Relaxed point defects in In3Ga5O9N2 (P3m1)

Each is one defect in a periodic cell, named by the atoms that it adds and removes. Nearby atoms may have rearranged, and its site needn't be the most stable one. Unless it was free, the lattice is the bulk crystal's, which may come from another functional.

O in place of one Ga atom (Ga34In21N14O64, charge +3), loosely relaxed in r2SCAN:
133
Lattice="-8.2498 2.8578 0 -6.5999 -5.7157 0 -1.65 -2.8578 23.2065" pbc="T T T"
In -8.28 -2.87 0.207
In -4.928 -2.871 0.175
In -6.608 0.031 0.204
O -1.648 -0.945 1.046
O -9.964 -3.845 1.107
O -11.494 -0.987 1.103
O -6.607 1.967 1.116
O -6.603 -3.854 1.156
O -8.297 -0.925 1.168
O -4.911 -0.933 1.154
Ga -11.532 -0.98 3.046
Ga -1.652 -0.97 2.986
Ga -13.198 -3.811 3.057
Ga -9.917 -3.841 3.055
Ga -6.605 -3.85 3.099
Ga -8.265 -0.959 3.115
Ga -4.934 -0.972 3.095
N -6.61 -5.738 3.518
N -11.545 -2.857 3.518
N -8.261 -2.862 3.486
N -4.935 -2.871 3.489
N -9.912 0.025 3.514
N -6.589 0.013 3.49
N -3.272 -0.003 3.511
O -6.595 -3.81 5.512
O -4.942 -0.954 5.515
O -8.247 -0.948 5.501
Ga -6.598 -5.726 5.571
O -13.191 -3.81 5.565
O -9.891 -3.808 5.556
Ga -11.542 -2.856 5.575
Ga -8.248 -2.859 5.573
Ga -4.941 -2.863 5.569
O -11.543 -0.95 5.561
O -1.644 -0.948 5.624
Ga -9.903 0.015 5.571
Ga -6.591 0.005 5.57
Ga -3.284 0.001 5.566
O -6.578 -5.7 7.523
O -11.538 -2.859 7.523
O -8.232 -2.855 7.516
O -4.946 -2.858 7.514
O -9.878 -0.017 7.521
O -6.595 -0.012 7.513
O -3.31 0.002 7.519
In -13.188 -3.814 8.574
In -9.89 -3.812 8.581
In -6.588 -3.811 8.593
In -11.537 -0.952 8.576
In -8.237 -0.957 8.597
In -4.942 -0.956 8.583
In -1.64 -0.952 8.552
O -11.547 -4.77 9.656
O -8.244 -4.768 9.652
O -4.929 -4.762 9.66
O -9.891 -1.911 9.656
O -6.582 -1.911 9.661
O -3.286 -1.903 9.652
O -8.24 0.957 9.651
Ga -11.542 -4.767 11.591
Ga -8.248 -4.764 11.591
Ga -4.928 -4.761 11.59
Ga -9.886 -1.909 11.592
Ga -6.589 -1.918 11.596
Ga -3.28 -1.899 11.59
O -8.235 -0.963 11.646
Ga -8.236 0.948 11.587
O -8.234 -6.667 11.669
O -13.186 -3.813 11.67
O -9.9 -3.812 11.652
O -6.592 -3.822 11.661
O -4.94 -0.96 11.679
O -11.525 -0.942 11.67
O -14.837 -4.798 13.575
O -11.537 -4.769 13.607
O -8.278 -4.747 13.594
O -4.91 -4.749 13.574
O -9.88 -1.915 13.601
O -6.601 -1.926 13.603
O -3.28 -1.888 13.609
In -8.22 -6.668 14.59
In -13.197 -3.808 14.582
In -9.898 -3.809 14.613
In -6.584 -3.835 14.582
In -11.535 -0.95 14.584
In -8.241 -0.957 14.587
In -4.946 -0.959 14.574
O -6.578 -5.724 15.604
O -13.191 -5.726 15.736
O -11.541 -2.857 15.738
O -4.945 -2.847 15.735
O -9.899 -0.01 15.74
O -9.882 -5.705 15.799
O -8.241 -2.874 15.79
Ga -10.148 -5.854 17.649
Ga -13.226 -5.658 17.625
O -7.005 -5.484 17.633
Ga -11.566 -2.867 17.622
Ga -4.978 -2.859 17.622
Ga -8.234 -2.583 17.645
Ga -9.955 -0.004 17.63
N -8.012 -4.898 17.808
N -14.904 -4.952 18.24
N -11.594 -4.74 18.178
N -9.936 -1.905 18.175
N -6.566 -1.857 18.175
N -3.33 -1.942 18.184
N -4.795 -4.658 18.252
O -9.776 -5.642 20.007
O -8.249 -3.002 20.017
O -6.684 -5.671 20.207
Ga -11.547 -4.751 20.2
Ga -4.997 -4.759 20.227
Ga -14.881 -4.736 20.218
Ga -9.915 -1.933 20.197
Ga -6.61 -1.902 20.201
Ga -3.297 -1.904 20.205
O -13.209 -5.701 20.307
O -11.577 -2.856 20.303
O -4.96 -2.838 20.325
O -9.92 -0.022 20.325
Ga -8.241 -4.77 20.591
O -9.906 -7.523 22.16
O -11.469 -4.812 22.155
O -5 -4.793 22.188
O -14.857 -4.697 22.183
O -9.829 -1.959 22.157
O -6.696 -1.949 22.157
O -8.273 -4.753 22.395
In -13.204 -5.719 23.142
In -4.965 -2.854 23.145
In -1.657 -2.852 23.147
In -11.539 -2.866 23.157

O in place of one Ga atom (Ga34In21N14O64, charge -1), loosely relaxed in r2SCAN:
133
Lattice="-8.2498 2.8578 0 -6.5999 -5.7157 0 -1.65 -2.8578 23.2065" pbc="T T T"
In -6.609 -5.715 0.029
In -8.243 -2.859 0.005
In -4.938 -2.859 0.015
In -9.885 0.029 0.074
In -3.27 -0.008 0.085
O -9.909 -3.784 1.073
O -6.593 -3.814 1.136
O -11.548 -0.972 1.076
O -8.22 -0.953 1.075
O -4.959 -0.953 1.092
O -6.576 1.897 1.067
O -1.6 -0.929 1.199
Ga -13.057 -3.88 2.964
Ga -9.898 -3.795 3.023
Ga -11.542 -0.964 3.027
Ga -8.263 -0.953 3.023
Ga -6.573 -3.662 3.093
Ga -4.937 -0.94 3.056
Ga -1.698 -0.983 3.309
N -6.495 -5.73 3.523
N -11.542 -2.857 3.486
N -8.277 -2.856 3.462
N -4.895 -2.836 3.476
N -9.901 -0.065 3.47
N -6.618 -0.011 3.476
N -3.341 0.054 3.465
O -6.125 -5.525 4.82
O -1.839 -1.048 5.394
O -6.627 -3.601 5.477
Ga -11.585 -2.873 5.538
Ga -6.635 -0.04 5.539
O -13.118 -3.917 5.639
O -9.917 -3.799 5.595
Ga -8.285 -2.853 5.552
Ga -4.951 -2.857 5.552
O -11.576 -0.985 5.594
O -8.291 -0.953 5.585
O -4.971 -0.951 5.552
Ga -9.938 -0.007 5.558
Ga -3.326 0.008 5.558
O -11.549 -2.854 7.543
O -8.286 -2.853 7.548
O -4.948 -2.849 7.54
O -6.614 -0.051 7.542
O -9.919 -0.008 7.542
O -3.332 -0.001 7.54
O -6.636 -5.711 7.674
In -13.244 -3.807 8.493
In -6.618 -3.834 8.536
In -9.926 -3.815 8.583
In -11.563 -0.952 8.581
In -8.267 -0.964 8.586
In -4.965 -0.959 8.597
In -1.649 -0.941 8.553
O -11.594 -4.757 9.672
O -8.314 -4.739 9.708
O -4.927 -4.746 9.694
O -9.917 -1.905 9.693
O -6.612 -1.936 9.681
O -3.298 -1.896 9.68
O -8.258 0.901 9.698
Ga -11.575 -4.761 11.597
Ga -8.272 -4.761 11.609
Ga -4.953 -4.76 11.597
Ga -9.912 -1.905 11.612
Ga -6.606 -1.92 11.603
Ga -3.303 -1.899 11.605
Ga -8.258 0.942 11.602
O -8.255 -6.669 11.701
O -13.216 -3.808 11.714
O -9.932 -3.808 11.714
O -6.612 -3.822 11.71
O -8.255 -0.971 11.714
O -4.96 -0.954 11.673
O -11.552 -0.942 11.708
O -14.862 -4.767 13.616
O -11.563 -4.775 13.617
O -8.264 -4.764 13.618
O -4.951 -4.76 13.617
O -9.912 -1.905 13.625
O -6.598 -1.906 13.617
O -3.312 -1.9 13.62
In -8.258 -6.669 14.635
In -13.206 -3.811 14.624
In -9.914 -3.813 14.631
In -6.605 -3.812 14.627
In -8.256 -0.955 14.625
In -4.956 -0.954 14.646
In -11.557 -0.95 14.643
O -8.252 -2.859 15.75
O -13.21 -5.715 15.755
O -9.904 -5.713 15.761
O -6.605 -5.716 15.752
O -11.557 -2.861 15.759
O -4.958 -2.857 15.762
O -9.902 0.001 15.758
Ga -13.198 -5.711 17.685
Ga -9.898 -5.716 17.698
Ga -6.592 -5.71 17.689
Ga -11.548 -2.854 17.701
Ga -8.246 -2.854 17.682
Ga -4.946 -2.857 17.705
Ga -9.895 0.004 17.698
N -14.843 -4.761 18.167
N -11.55 -4.768 18.167
N -8.245 -4.762 18.165
N -4.95 -4.765 18.165
N -9.891 -1.908 18.163
N -6.602 -1.902 18.168
N -3.295 -1.906 18.164
Ga -14.847 -4.76 20.184
Ga -11.543 -4.757 20.188
Ga -8.242 -4.767 20.181
Ga -4.941 -4.761 20.2
O -11.545 -2.851 20.228
O -4.943 -2.86 20.228
Ga -9.896 -1.903 20.187
Ga -6.593 -1.906 20.186
Ga -3.297 -1.907 20.191
O -9.897 0.002 20.245
O -13.196 -5.712 20.292
O -9.894 -5.718 20.253
O -6.586 -5.713 20.264
O -8.247 -2.86 20.284
O -9.9 -7.627 22.18
O -14.869 -4.761 22.173
O -8.238 -4.788 22.167
O -11.524 -4.727 22.166
O -4.922 -4.749 22.194
O -9.905 -1.894 22.173
O -6.565 -1.923 22.168
In -13.183 -5.708 23.14
In -8.237 -2.865 23.16

O in place of one Ga atom (Ga34In21N14O64, charge +2, atomic moments summing to 0.6 μB), loosely relaxed in r2SCAN:
133
Lattice="-8.2498 2.8578 0 -6.5999 -5.7157 0 -1.65 -2.8578 23.2065" pbc="T T T"
In -8.268 -2.876 0.212
In -4.916 -2.874 0.205
In -6.595 0.028 0.209
O -9.949 -3.848 1.111
O -11.485 -0.987 1.11
O -1.639 -0.952 1.055
O -4.903 -0.932 1.148
O -6.597 1.962 1.114
O -6.595 -3.858 1.151
O -8.284 -0.93 1.153
Ga -1.642 -0.953 3.031
Ga -13.195 -3.797 3.085
Ga -9.908 -3.821 3.09
Ga -6.598 -3.827 3.117
Ga -11.528 -0.96 3.082
Ga -4.929 -0.951 3.115
Ga -8.253 -0.944 3.124
N -6.604 -5.736 3.519
N -11.545 -2.86 3.521
N -8.256 -2.865 3.493
N -4.937 -2.872 3.493
N -9.903 0.014 3.518
N -6.588 0.006 3.494
N -3.275 -0.007 3.516
Ga -6.6 -5.726 5.546
Ga -8.249 -2.861 5.548
Ga -4.944 -2.864 5.544
Ga -9.902 0.005 5.545
Ga -6.593 0.001 5.547
Ga -3.286 -0.003 5.545
O -13.196 -3.814 5.597
O -9.895 -3.813 5.593
O -6.597 -3.813 5.56
Ga -11.546 -2.861 5.55
O -11.547 -0.955 5.603
O -8.245 -0.954 5.552
O -4.944 -0.957 5.562
O -1.645 -0.955 5.647
O -6.585 -5.705 7.525
O -11.545 -2.863 7.526
O -8.239 -2.857 7.519
O -4.951 -2.857 7.518
O -9.887 -0.014 7.523
O -6.6 -0.01 7.518
O -3.309 0.001 7.523
In -11.545 -0.953 8.55
In -1.646 -0.953 8.531
In -13.195 -3.814 8.556
In -9.896 -3.812 8.558
In -6.595 -3.811 8.567
In -8.244 -0.957 8.57
In -4.948 -0.956 8.559
O -3.294 -1.903 9.649
O -8.249 0.955 9.649
O -11.552 -4.772 9.655
O -8.25 -4.767 9.651
O -4.937 -4.76 9.656
O -9.898 -1.909 9.652
O -6.59 -1.91 9.659
Ga -11.555 -4.763 11.577
Ga -8.257 -4.761 11.576
Ga -4.936 -4.76 11.578
Ga -9.895 -1.905 11.576
Ga -6.597 -1.916 11.58
Ga -3.289 -1.898 11.572
Ga -8.245 0.949 11.573
O -8.243 -6.665 11.677
O -13.198 -3.809 11.666
O -9.911 -3.809 11.66
O -6.599 -3.821 11.672
O -8.243 -0.962 11.657
O -4.948 -0.958 11.69
O -11.534 -0.941 11.674
O -14.842 -4.795 13.571
O -11.559 -4.76 13.6
O -4.915 -4.752 13.574
O -8.289 -4.741 13.584
O -9.89 -1.908 13.597
O -6.61 -1.926 13.598
O -3.287 -1.891 13.601
In -8.228 -6.663 14.57
In -13.213 -3.805 14.592
In -9.911 -3.807 14.589
In -6.595 -3.834 14.571
In -8.248 -0.951 14.575
In -4.956 -0.957 14.55
In -11.543 -0.948 14.577
O -6.602 -5.716 15.603
O -13.194 -5.724 15.738
O -11.542 -2.86 15.735
O -4.952 -2.849 15.728
O -9.906 -0.004 15.737
O -9.906 -5.711 15.764
O -8.25 -2.858 15.773
Ga -10.144 -5.855 17.625
Ga -13.18 -5.694 17.632
O -7.18 -5.424 17.621
Ga -11.505 -2.885 17.624
Ga -4.96 -2.854 17.618
Ga -8.227 -2.554 17.631
Ga -9.974 -0.013 17.628
N -8.195 -4.837 17.771
N -11.575 -4.747 18.178
N -9.918 -1.901 18.176
N -6.544 -1.877 18.172
N -3.325 -1.929 18.175
N -14.88 -5.024 18.255
N -4.703 -4.644 18.261
O -9.764 -5.648 20.031
O -8.231 -3.009 20.022
O -6.661 -5.673 20.149
Ga -11.528 -4.76 20.222
Ga -4.971 -4.766 20.246
Ga -14.86 -4.737 20.249
Ga -9.895 -1.937 20.21
Ga -6.592 -1.914 20.215
Ga -3.285 -1.904 20.216
O -13.196 -5.709 20.269
O -11.553 -2.867 20.285
O -4.944 -2.846 20.294
O -9.902 -0.02 20.283
Ga -8.219 -4.777 20.592
O -9.893 -7.541 22.161
O -11.472 -4.815 22.162
O -4.988 -4.796 22.184
O -14.845 -4.7 22.187
O -9.822 -1.951 22.155
O -6.671 -1.944 22.158
O -8.249 -4.762 22.394
In -16.496 -5.713 23.186
In -13.194 -5.722 23.184
In -11.528 -2.867 23.189
In -4.951 -2.86 23.185

O in place of one Ga atom (Ga34In21N14O64, charge -2, atomic moments summing to 0.8 μB), loosely relaxed in r2SCAN:
133
Lattice="-8.2498 2.8578 0 -6.5999 -5.7157 0 -1.65 -2.8578 23.2065" pbc="T T T"
In -6.624 -5.697 0.049
In -8.249 -2.849 0.039
In -4.962 -2.855 0.053
In -9.903 0.033 0.063
In -3.293 0.001 0.069
O -6.582 1.898 1.043
O -9.931 -3.778 1.059
O -6.614 -3.797 1.121
O -11.554 -0.975 1.065
O -8.231 -0.924 1.066
O -4.982 -0.932 1.08
O -1.645 -0.929 1.143
Ga -13.121 -3.85 2.962
Ga -9.919 -3.779 3.028
Ga -11.56 -0.958 3.042
Ga -8.276 -0.931 3.039
Ga -4.963 -0.928 3.063
Ga -6.606 -3.69 3.179
Ga -1.732 -0.967 3.272
N -6.583 -5.715 3.369
N -8.309 -2.82 3.432
N -4.907 -2.825 3.434
N -9.92 -0.044 3.446
N -3.368 0.066 3.445
N -11.576 -2.861 3.484
N -6.63 0.017 3.494
O -14.374 -2.868 4.69
O -6.624 -3.561 5.388
O -1.863 -1.036 5.383
Ga -11.55 -2.875 5.534
Ga -4.948 -2.869 5.542
O -9.877 -3.791 5.581
Ga -8.266 -2.83 5.561
O -11.566 -0.981 5.556
O -4.953 -0.979 5.556
O -8.296 -0.93 5.569
Ga -6.608 -0.054 5.555
Ga -9.939 0.014 5.555
Ga -3.34 0.021 5.553
O -12.827 -4.064 5.986
O -4.931 -2.872 7.548
O -3.328 0.001 7.549
O -6.637 -5.697 7.646
O -8.26 -2.864 7.565
O -11.424 -2.752 7.592
O -6.64 -0.203 7.595
O -9.909 0 7.552
In -13.188 -3.836 8.263
In -6.594 -3.843 8.55
In -1.628 -0.942 8.539
In -9.901 -3.817 8.6
In -8.274 -0.983 8.639
In -4.954 -0.98 8.606
In -11.547 -0.934 8.634
O -11.595 -4.755 9.658
O -8.297 -4.753 9.726
O -4.925 -4.777 9.694
O -6.589 -1.976 9.73
O -9.888 -1.902 9.747
O -3.283 -1.885 9.704
O -8.234 0.925 9.689
Ga -11.57 -4.759 11.575
Ga -8.265 -4.769 11.618
Ga -4.948 -4.774 11.581
Ga -9.9 -1.905 11.648
Ga -6.593 -1.929 11.625
Ga -3.294 -1.899 11.622
Ga -8.243 0.946 11.58
O -8.244 -6.675 11.73
O -9.925 -3.815 11.73
O -8.238 -0.964 11.737
O -11.55 -0.944 11.719
O -4.948 -0.949 11.698
O -13.205 -3.815 11.772
O -6.604 -3.838 11.754
O -14.865 -4.772 13.626
O -11.547 -4.78 13.629
O -8.267 -4.767 13.632
O -4.938 -4.754 13.627
O -9.908 -1.906 13.639
O -6.593 -1.907 13.63
O -3.308 -1.907 13.634
In -8.253 -6.672 14.639
In -13.203 -3.813 14.595
In -9.911 -3.817 14.642
In -6.6 -3.818 14.62
In -8.252 -0.953 14.632
In -11.557 -0.952 14.658
In -4.951 -0.953 14.651
O -13.207 -5.713 15.753
O -9.9 -5.718 15.769
O -6.6 -5.717 15.75
O -11.556 -2.865 15.761
O -8.249 -2.857 15.751
O -4.961 -2.855 15.767
O -9.904 -0.003 15.765
Ga -13.204 -5.705 17.681
Ga -9.902 -5.713 17.707
Ga -6.597 -5.707 17.689
Ga -11.556 -2.851 17.702
Ga -8.252 -2.852 17.683
Ga -4.952 -2.853 17.709
Ga -9.901 0.007 17.707
N -14.848 -4.759 18.16
N -11.558 -4.764 18.162
N -8.249 -4.756 18.158
N -4.954 -4.76 18.159
N -9.898 -1.907 18.16
N -6.609 -1.895 18.164
N -3.302 -1.903 18.161
O -9.903 -5.711 20.216
O -6.599 -5.709 20.229
Ga -14.856 -4.753 20.187
Ga -11.55 -4.75 20.188
Ga -8.251 -4.762 20.184
Ga -4.954 -4.758 20.203
O -4.953 -2.857 20.211
O -11.556 -2.845 20.217
Ga -9.906 -1.896 20.188
Ga -6.602 -1.899 20.181
Ga -3.307 -1.901 20.197
O -9.905 0.009 20.214
O -13.203 -5.704 20.279
O -8.257 -2.854 20.265
O -6.58 -1.914 22.145
O -9.913 -7.612 22.163
O -8.252 -4.78 22.152
O -4.956 -4.753 22.178
O -14.883 -4.75 22.159
O -11.525 -4.728 22.154
O -9.919 -1.876 22.157
In -13.197 -5.7 23.136
In -8.253 -2.857 23.151

O in place of one In atom (Ga35In20N14O64, charge -1), loosely relaxed in r2SCAN:
133
Lattice="-8.2498 2.8578 0 -6.5999 -5.7157 0 -1.65 -2.8578 23.2065" pbc="T T T"
In -11.55 -2.857 0.022
In -9.911 -0.003 0.007
O -9.895 -3.816 1.117
O -6.598 -3.807 1.11
O -8.25 -0.951 1.111
O -4.947 -0.951 1.107
O -11.553 -0.949 1.125
O -1.652 -0.949 1.107
O -6.607 1.901 1.12
Ga -9.891 -3.813 3.046
Ga -6.591 -3.813 3.036
Ga -8.238 -0.955 3.036
Ga -4.942 -0.96 3.027
Ga -1.638 -0.956 3.03
Ga -13.189 -3.812 3.058
Ga -11.54 -0.956 3.06
N -6.596 -5.72 3.517
N -11.537 -2.867 3.516
N -8.239 -2.863 3.518
N -4.945 -2.86 3.518
N -9.884 -0.003 3.514
N -6.588 -0.014 3.516
N -3.292 -0.014 3.52
Ga -6.582 -5.727 5.541
Ga -8.232 -2.865 5.535
Ga -4.935 -2.87 5.54
Ga -9.891 -0.014 5.535
Ga -6.59 -0.004 5.534
Ga -3.287 -0.009 5.525
O -13.182 -3.818 5.574
O -9.885 -3.815 5.606
O -6.582 -3.822 5.621
Ga -11.536 -2.866 5.553
O -11.537 -0.964 5.572
O -8.239 -0.956 5.625
O -4.944 -0.964 5.648
O -1.633 -0.967 5.635
O -6.556 -5.743 7.529
O -11.542 -2.867 7.537
O -8.224 -2.872 7.515
O -4.899 -2.887 7.534
O -9.914 -0.032 7.531
O -6.599 0.018 7.528
O -3.281 0.001 7.498
In -9.892 -3.818 8.544
In -8.245 -0.967 8.548
In -4.927 -0.956 8.504
In -1.637 -0.965 8.516
In -13.176 -3.844 8.646
In -6.562 -3.832 8.557
In -11.515 -0.96 8.663
O -8.243 -4.776 9.598
O -4.899 -4.802 9.65
O -6.572 -1.898 9.594
O -11.496 -4.822 9.68
O -9.847 -1.955 9.68
O -3.29 -1.834 9.675
O -8.304 0.929 9.667
Ga -8.193 -4.719 11.506
O -13.191 -3.888 11.539
O -6.527 -3.854 11.451
Ga -6.607 -1.98 11.504
O -11.489 -0.901 11.513
Ga -4.873 -4.804 11.62
Ga -3.281 -1.872 11.627
O -8.206 -0.987 11.636
Ga -8.247 0.928 11.622
O -8.223 -6.585 11.738
Ga -11.542 -4.806 11.65
O -9.873 -3.852 11.681
Ga -9.884 -1.915 11.658
O -5.015 -1.015 11.765
O -12.907 -2.077 13.45
O -14.845 -4.822 13.581
O -11.521 -4.802 13.627
O -8.065 -4.365 13.563
O -6.874 -2.273 13.557
O -9.937 -1.859 13.59
O -3.254 -1.852 13.585
O -6.871 -3.65 14.026
In -13.23 -3.766 14.633
In -8.2 -6.652 14.671
In -3.391 -3.792 14.651
In -9.924 -3.731 14.708
In -8.311 -0.976 14.734
In -4.925 -0.968 14.672
O -9.834 -5.664 15.719
O -6.592 -0.049 15.71
O -6.606 -5.91 15.771
O -11.606 -2.844 15.789
O -4.821 -2.723 15.769
O -9.956 0.019 15.773
O -8.541 -2.697 15.874
Ga -6.612 -5.711 17.633
Ga -4.967 -2.84 17.635
Ga -13.21 -5.72 17.675
Ga -9.891 -5.701 17.677
Ga -11.567 -2.835 17.707
Ga -8.286 -2.836 17.697
Ga -9.923 0.01 17.696
N -11.556 -4.763 18.15
N -14.857 -4.772 18.179
N -8.253 -4.756 18.173
N -4.977 -4.747 18.164
N -9.941 -1.881 18.236
N -6.614 -1.904 18.17
N -3.312 -1.884 18.189
Ga -14.855 -4.762 20.176
Ga -11.56 -4.762 20.174
Ga -8.254 -4.757 20.172
Ga -4.972 -4.756 20.164
Ga -9.92 -1.892 20.206
Ga -6.608 -1.902 20.17
Ga -3.313 -1.893 20.177
O -13.202 -5.713 20.282
O -9.91 -5.699 20.3
O -6.611 -5.717 20.312
O -11.578 -2.864 20.287
O -8.26 -2.851 20.302
O -4.959 -2.852 20.319
O -9.91 0.021 20.326
O -9.903 -7.611 22.194
O -14.841 -4.768 22.197
O -11.559 -4.762 22.195
O -8.254 -4.758 22.191
O -4.951 -4.763 22.189
O -9.914 -1.907 22.195
O -6.61 -1.892 22.191
In -8.251 -8.568 23.2
In -9.903 -5.71 23.201
In -6.601 -5.715 23.194
In -8.251 -2.854 23.203
In -4.954 -2.853 23.185

O in place of one In atom (Ga35In20N14O64, charge -3), relaxed in r2SCAN:
133
Lattice="-8.2498 2.8578 0 -6.5999 -5.7157 0 -1.65 -2.8578 23.2065" pbc="T T T"
In -11.549 -2.844 0.013
In -8.252 -2.843 0.006
In -4.948 -2.844 0.024
In -6.595 0.017 0.002
In -3.302 0.019 0.008
O -9.9 -3.801 1.137
O -6.599 -3.803 1.13
O -11.545 -0.937 1.136
O -8.244 -0.941 1.128
O -4.949 -0.938 1.133
O -1.648 -0.943 1.12
O -6.601 1.921 1.127
Ga -1.647 -0.953 3.043
Ga -13.2 -3.807 3.053
Ga -9.898 -3.809 3.066
Ga -6.6 -3.811 3.063
Ga -8.246 -0.952 3.058
Ga -4.948 -0.953 3.063
Ga -11.548 -0.948 3.064
N -6.601 -5.722 3.518
N -11.553 -2.86 3.519
N -8.25 -2.859 3.518
N -4.95 -2.86 3.518
N -9.896 0 3.52
N -6.598 0 3.519
N -3.296 -0.006 3.519
Ga -6.602 -5.72 5.546
Ga -11.553 -2.863 5.546
Ga -9.9 -0.007 5.546
Ga -6.601 -0.008 5.544
Ga -3.299 -0.005 5.545
O -13.204 -3.817 5.586
O -9.899 -3.814 5.564
O -6.6 -3.817 5.557
Ga -8.248 -2.865 5.552
Ga -4.953 -2.865 5.552
O -11.553 -0.957 5.571
O -8.25 -0.962 5.573
O -4.95 -0.961 5.575
O -1.649 -0.959 5.592
O -6.6 -5.709 7.501
O -11.548 -2.867 7.494
O -8.241 -2.879 7.507
O -4.961 -2.877 7.509
O -9.9 -0.018 7.496
O -6.603 -0.019 7.496
O -3.307 -0.001 7.496
In -13.199 -3.825 8.559
In -9.902 -3.823 8.594
In -6.602 -3.824 8.636
In -11.557 -0.967 8.589
In -8.252 -0.973 8.588
In -4.955 -0.963 8.584
In -1.648 -0.961 8.556
O -11.558 -4.772 9.607
O -8.263 -4.789 9.628
O -4.949 -4.802 9.626
O -9.911 -1.92 9.598
O -6.597 -1.909 9.629
O -3.293 -1.908 9.585
O -8.248 0.942 9.59
O -8.236 -6.71 11.515
O -13.204 -3.872 11.543
O -9.919 -3.801 11.505
O -6.6 -3.827 11.518
O -8.285 -0.988 11.484
O -4.923 -0.962 11.499
O -11.555 -0.947 11.474
Ga -11.538 -4.784 11.612
Ga -8.255 -4.779 11.635
Ga -4.952 -4.791 11.634
Ga -9.929 -1.911 11.608
Ga -6.6 -1.918 11.646
Ga -3.293 -1.917 11.573
Ga -8.252 0.904 11.572
O -8.416 -4.876 13.484
O -4.783 -4.883 13.482
O -14.866 -4.816 13.506
O -9.937 -1.898 13.536
O -3.32 -1.947 13.507
O -6.609 -1.704 13.49
O -11.498 -4.796 13.559
In -8.287 -6.677 14.514
In -13.173 -3.824 14.505
In -9.811 -3.809 14.628
In -3.389 -3.834 14.643
In -8.239 -1.002 14.607
In -4.983 -1.014 14.614
O -13.188 -5.704 15.739
O -9.883 -5.706 15.748
O -9.914 0.015 15.717
O -6.604 -6.203 15.76
O -11.575 -2.889 15.752
O -8.519 -2.671 15.823
O -4.68 -2.68 15.828
O -6.572 -4.696 15.935
Ga -13.21 -5.68 17.642
Ga -9.896 -5.704 17.648
Ga -8.26 -2.836 17.632
Ga -4.927 -2.836 17.64
Ga -9.892 0.042 17.626
Ga -6.594 -5.582 17.695
Ga -11.538 -2.832 17.653
N -14.848 -4.721 18.199
N -11.547 -4.746 18.183
N -8.293 -4.728 18.235
N -4.9 -4.731 18.244
N -9.913 -1.86 18.217
N -6.597 -1.889 18.171
N -3.273 -1.871 18.227
Ga -14.848 -4.734 20.169
Ga -11.551 -4.749 20.171
Ga -8.264 -4.735 20.201
Ga -4.932 -4.737 20.207
Ga -9.899 -1.877 20.178
Ga -6.597 -1.886 20.16
Ga -3.29 -1.881 20.188
O -13.197 -5.698 20.334
O -6.6 -5.682 20.33
O -9.913 -5.694 20.385
O -11.536 -2.855 20.382
O -8.246 -2.826 20.36
O -4.947 -2.826 20.359
O -9.89 0.026 20.394
O -9.902 -7.606 22.226
O -11.557 -4.755 22.227
O -14.833 -4.733 22.214
O -8.243 -4.749 22.222
O -4.953 -4.745 22.221
O -9.896 -1.893 22.222
O -6.597 -1.885 22.215
In -8.243 -8.556 23.19
In -11.547 -2.848 23.203
